Relaxed structures from a DFT study of these cases:
- V (Im-3m)
- pseudomorphic V on Ti(0001)

They can include metastable forms and reference structures, such as a clean host or a free molecule. Learned potentials proposed many of the starting structures, and made any amorphous part.

Whole layers (Ti8V, net moment 3.5 μB), relaxed in r2SCAN+rVV10 with the first 2 atoms held:
9
Lattice="2.928 0 0 1.464 2.5357 0 0 0 38.2" pbc="T T F"
Ti 0 0 2
Ti 2.928 1.691 4.313
Ti 1.464 2.534 6.685
Ti 2.928 1.687 8.986
Ti 1.464 2.531 11.3
Ti 2.928 1.684 13.632
Ti 1.464 2.528 15.901
Ti 2.928 1.681 18.376
V 1.464 0.835 20.38

Whole layers (Ti8V, net moment 2.4 μB), relaxed in PBEsol with the first 2 atoms held:
9
Lattice="2.9011 0 0 1.4506 2.5124 0 0 0 37.8489" pbc="T T F"
Ti 0 0 1.982
Ti 2.901 1.675 4.273
Ti 0.003 0.001 6.597
Ti 2.905 1.678 8.889
Ti 0.006 0.004 11.181
Ti 2.904 1.683 13.487
Ti 2.897 0.014 15.749
Ti 3.037 1.609 18.122
V 2.541 0.219 20.106

Whole layers (Ti8V, net moment 1.2 μB), relaxed in rev-vdW-DF2 with the first 2 atoms held:
9
Lattice="2.9159 0 0 1.458 2.5253 0 0 0 38.0422" pbc="T T F"
Ti 0 0 1.992
Ti 2.916 1.683 4.295
Ti 1.459 2.524 6.633
Ti 2.916 1.683 8.936
Ti 1.459 2.523 11.241
Ti 2.913 1.684 13.56
Ti 2.907 0.004 15.833
Ti 3.04 1.61 18.219
V 2.542 0.214 20.219

Whole layers (Ti8V, net moment 1 μB), relaxed in RPBE with the first 2 atoms held:
9
Lattice="2.9669 0 0 1.4835 2.5694 0 0 0 38.7077" pbc="T T F"
Ti 0 0 2.027
Ti 2.967 1.713 4.37
Ti 1.483 2.569 6.753
Ti 2.965 1.713 9.096
Ti 4.449 2.569 11.441
Ti 2.961 1.714 13.808
Ti 2.962 0.001 16.113
Ti 3.041 1.667 18.566
V 2.653 0.177 20.597

Whole layers (Ti8V, net moment 1 μB), relaxed in r2SCAN+rVV10 with the first 2 atoms held:
9
Lattice="2.928 0 0 1.464 2.5357 0 0 0 38.2" pbc="T T F"
Ti 0 0 2
Ti 2.928 1.691 4.313
Ti 2.926 0.001 6.685
Ti 2.925 1.692 8.986
Ti 2.923 0.003 11.298
Ti 2.921 1.695 13.634
Ti 2.92 0.005 15.895
Ti 2.92 1.696 18.349
V 2.921 0.003 20.334

Whole layers (Ti8V, net moment 1 μB), relaxed in r2SCAN+rVV10 with the first 2 atoms held:
9
Lattice="2.928 0 0 1.464 2.5357 0 0 0 38.2" pbc="T T F"
Ti 0 0 2
Ti 2.928 1.691 4.313
Ti 0.002 0 6.685
Ti 2.929 1.692 8.988
Ti 0.003 0.002 11.298
Ti 2.93 1.693 13.635
Ti 0.006 0.002 15.899
Ti 2.98 1.667 18.339
V 2.737 0.117 20.342

Whole layers (Ti8V2, net moment 2.3 μB), relaxed in r2SCAN+rVV10 with the first 2 atoms held:
10
Lattice="2.928 0 0 1.464 2.5357 0 0 0 38.2" pbc="T T F"
Ti 0 0 2
Ti 2.928 1.691 4.313
Ti 2.928 0.006 6.681
Ti 2.928 1.702 8.988
Ti 2.928 0.016 11.297
Ti 2.928 1.711 13.617
Ti 2.928 0.024 15.928
Ti 2.928 1.716 18.229
V 2.928 0.028 20.37
V 2.928 1.725 22.15

Whole layers (Ti8V2, net moment 0.7 μB), relaxed in PBEsol with the first 2 atoms held:
10
Lattice="2.9011 0 0 1.4506 2.5124 0 0 0 37.8489" pbc="T T F"
Ti 0 0 1.982
Ti 2.901 1.675 4.273
Ti 0.001 0.001 6.595
Ti 2.903 1.675 8.888
Ti 0.001 0.002 11.182
Ti 2.908 1.677 13.473
Ti 1.456 2.491 15.778
Ti 2.884 1.707 18.054
V 1.113 1.776 20.241
V 2.172 1.786 21.931

Whole layers (Ti8V2, net moment 0.6 μB), relaxed in rev-vdW-DF2 with the first 2 atoms held:
10
Lattice="2.9159 0 0 1.458 2.5253 0 0 0 38.0422" pbc="T T F"
Ti 0 0 1.992
Ti 2.916 1.683 4.295
Ti 2.914 0.001 6.63
Ti 2.912 1.685 8.936
Ti 2.909 0.004 11.241
Ti 2.913 1.688 13.544
Ti 1.45 2.509 15.862
Ti 2.886 1.719 18.149
V 1.106 1.793 20.349
V 2.18 1.803 22.055

Whole layers (Ti8V2, net moment 0.1 μB), relaxed in RPBE with the first 2 atoms held:
10
Lattice="2.9669 0 0 1.4835 2.5694 0 0 0 38.7077" pbc="T T F"
Ti 0 0 2.027
Ti 2.967 1.713 4.37
Ti 0 0 6.751
Ti 2.967 1.712 9.095
Ti 2.967 0.001 11.442
Ti 2.967 1.712 13.792
Ti 1.483 2.564 16.145
Ti 2.966 1.726 18.479
V 1.483 1.944 20.701
V 2.966 1.973 22.492

Whole layers (Ti8V2, net moment 0.1 μB), relaxed in r2SCAN+rVV10 with the first 2 atoms held:
10
Lattice="2.928 0 0 1.464 2.5357 0 0 0 38.2" pbc="T T F"
Ti 0 0 2
Ti 2.928 1.691 4.313
Ti 4.39 2.535 6.679
Ti 2.924 1.69 8.985
Ti 2.923 0.001 11.296
Ti 2.922 1.691 13.609
Ti 4.386 2.528 15.931
Ti 2.921 1.699 18.224
V 1.457 1.942 20.401
V 2.92 1.988 22.22

Whole layers (Ti8V3, net moment 3.8 μB), relaxed in r2SCAN+rVV10 with the first 2 atoms held:
11
Lattice="2.928 0 0 1.464 2.5357 0 0 0 38.2" pbc="T T F"
Ti 0 0 2
Ti 2.928 1.691 4.313
Ti 1.464 2.535 6.681
Ti 2.928 1.688 8.988
Ti 1.464 2.534 11.299
Ti 2.928 1.687 13.621
Ti 1.464 2.534 15.922
Ti 2.928 1.722 18.266
V 1.464 2.055 20.373
V 2.928 2.076 22.327
V 1.464 2.09 24.201

Whole layers (Ti8V3, net moment 0.4 μB), relaxed in PBEsol with the first 2 atoms held:
11
Lattice="2.9011 0 0 1.4506 2.5124 0 0 0 37.8489" pbc="T T F"
Ti 0 0 1.982
Ti 2.901 1.675 4.273
Ti 1.451 2.511 6.597
Ti 2.901 1.671 8.89
Ti 1.451 2.51 11.18
Ti 2.901 1.664 13.485
Ti 1.451 2.499 15.765
Ti 2.901 1.703 18.092
V 1.451 1.945 20.198
V 2.901 1.943 22.108
V 1.451 1.952 23.916

Whole layers (Ti8V3, net moment 0.1 μB), relaxed in PBEsol with the first 2 atoms held:
11
Lattice="2.9011 0 0 1.4506 2.5124 0 0 0 37.8489" pbc="T T F"
Ti 0 0 1.982
Ti 2.901 1.675 4.273
Ti 1.452 2.512 6.596
Ti 2.904 1.673 8.89
Ti 1.454 2.512 11.18
Ti 2.907 1.668 13.484
Ti 1.46 2.497 15.764
Ti 2.927 1.718 18.089
V 1.607 1.974 20.189
V 3.306 1.992 22.111
V 2.092 2.021 23.9

Whole layers (Ti8V3, net moment 1.7 μB), relaxed in rev-vdW-DF2 with the first 2 atoms held:
11
Lattice="2.9159 0 0 1.458 2.5253 0 0 0 38.0422" pbc="T T F"
Ti 0 0 1.992
Ti 2.916 1.683 4.295
Ti 1.458 2.522 6.632
Ti 2.916 1.677 8.938
Ti 1.458 2.519 11.241
Ti 2.916 1.668 13.557
Ti 1.458 2.506 15.85
Ti 2.916 1.698 18.189
V 1.458 1.929 20.309
V 2.916 1.928 22.233
V 1.458 1.938 24.059

Whole layers (Ti8V3, net moment 2.8 μB), relaxed in RPBE with the first 2 atoms held:
11
Lattice="2.9669 0 0 1.4835 2.5694 0 0 0 38.7077" pbc="T T F"
Ti 0 0 2.027
Ti 2.967 1.713 4.37
Ti 1.483 2.567 6.752
Ti 2.967 1.708 9.096
Ti 1.483 2.564 11.442
Ti 2.967 1.702 13.798
Ti 1.484 2.559 16.135
Ti 2.967 1.724 18.513
V 1.483 2.06 20.683
V 2.967 2.067 22.652
V 1.484 2.088 24.515

Whole layers (Ti8V3, net moment 1.2 μB), relaxed in r2SCAN+rVV10 with the first 2 atoms held:
11
Lattice="2.928 0 0 1.464 2.5357 0 0 0 38.2" pbc="T T F"
Ti 0 0 2
Ti 2.928 1.691 4.313
Ti 2.928 0.005 6.682
Ti 2.928 1.698 8.989
Ti 2.929 0.012 11.3
Ti 2.929 1.704 13.623
Ti 2.93 0.018 15.924
Ti 2.931 1.741 18.268
V 1.468 2.076 20.376
V 2.933 2.097 22.329
V 1.47 2.108 24.203

Whole layers (Ti8V, net moment 1.1 μB), relaxed in r2SCAN+rVV10 with the first 2 atoms held:
9
Lattice="2.928 0 0 1.464 2.5357 0 0 0 38.2" pbc="T T F"
Ti 0 0 2
Ti 2.928 1.691 4.313
Ti 2.928 0.003 6.682
Ti 2.928 1.696 8.983
Ti 2.928 0.008 11.305
Ti 2.928 1.699 13.609
Ti 2.928 0.01 15.939
V 2.928 1.702 18.051
Ti 2.928 0.013 20.042

Whole layers (Ti8V, net moment 1.3 μB), relaxed in r2SCAN+rVV10 with the first 2 atoms held:
9
Lattice="2.928 0 0 1.464 2.5357 0 0 0 38.2" pbc="T T F"
Ti 0 0 2
Ti 2.928 1.691 4.313
Ti 1.464 2.532 6.682
Ti 2.928 1.684 8.983
Ti 1.464 2.528 11.309
Ti 2.928 1.682 13.603
Ti 1.464 2.527 15.949
V 2.928 1.677 18.071
Ti 1.464 0.827 20.082

Whole layers (Ti8V, net moment 0.2 μB), relaxed in PBEsol with the first 2 atoms held:
9
Lattice="2.9011 0 0 1.4506 2.5124 0 0 0 37.8489" pbc="T T F"
Ti 0 0 1.982
Ti 2.901 1.675 4.273
Ti 0 0.001 6.596
Ti 2.901 1.673 8.889
Ti 2.901 0.003 11.182
Ti 2.901 1.69 13.477
Ti 1.451 2.472 15.778
V 2.903 2.23 17.875
Ti 1.453 2.283 19.838

Whole layers (Ti8V, net moment 0.7 μB), relaxed in PBEsol with the first 2 atoms held:
9
Lattice="2.9011 0 0 1.4506 2.5124 0 0 0 37.8489" pbc="T T F"
Ti 0 0 1.982
Ti 2.901 1.675 4.273
Ti 1.451 2.512 6.595
Ti 2.903 1.671 8.891
Ti 1.447 2.507 11.182
Ti 2.901 1.695 13.476
Ti 1.543 2.447 15.785
V 3.36 2.411 17.865
Ti 2.257 2.438 19.804

Whole layers (Ti8V, net moment 0.6 μB), relaxed in rev-vdW-DF2 with the first 2 atoms held:
9
Lattice="2.9159 0 0 1.458 2.5253 0 0 0 38.0422" pbc="T T F"
Ti 0 0 1.992
Ti 2.916 1.683 4.295
Ti 1.457 2.523 6.63
Ti 2.916 1.682 8.938
Ti 1.461 2.518 11.241
Ti 2.897 1.666 13.549
Ti 2.92 0.095 15.867
V 2.048 1.692 17.965
Ti 2.587 0.712 19.921

Whole layers (Ti8V, net moment 1 μB), relaxed in RPBE with the first 2 atoms held:
9
Lattice="2.9669 0 0 1.4835 2.5694 0 0 0 38.7077" pbc="T T F"
Ti 0 0 2.027
Ti 2.967 1.713 4.37
Ti 0 0 6.752
Ti 2.967 1.713 9.093
Ti 2.967 0.001 11.446
Ti 2.967 1.714 13.785
Ti 2.967 0.001 16.152
V 2.967 1.716 18.32
Ti 2.967 0.003 20.328

Whole layers (Ti8V, net moment 2.3 μB), relaxed in r2SCAN+rVV10 with the first 2 atoms held:
9
Lattice="2.928 0 0 1.464 2.5357 0 0 0 38.2" pbc="T T F"
Ti 0 0 2
Ti 2.928 1.691 4.313
Ti 2.926 0.001 6.682
Ti 2.924 1.689 8.988
Ti 4.384 2.534 11.302
Ti 2.926 1.704 13.612
Ti 1.525 2.506 15.937
V 3.345 2.399 18.039
Ti 2.131 2.384 20.035

Whole layers (Ti8V, net moment 2.3 μB), relaxed in r2SCAN+rVV10 with the first 2 atoms held:
9
Lattice="2.928 0 0 1.464 2.5357 0 0 0 38.2" pbc="T T F"
Ti 0 0 2
Ti 2.928 1.691 4.313
Ti 2.927 0.002 6.682
Ti 2.928 1.694 8.989
Ti 2.929 0.003 11.303
Ti 2.912 1.692 13.613
Ti 2.916 0.079 15.938
V 2.1 1.711 18.041
Ti 2.722 0.669 20.038
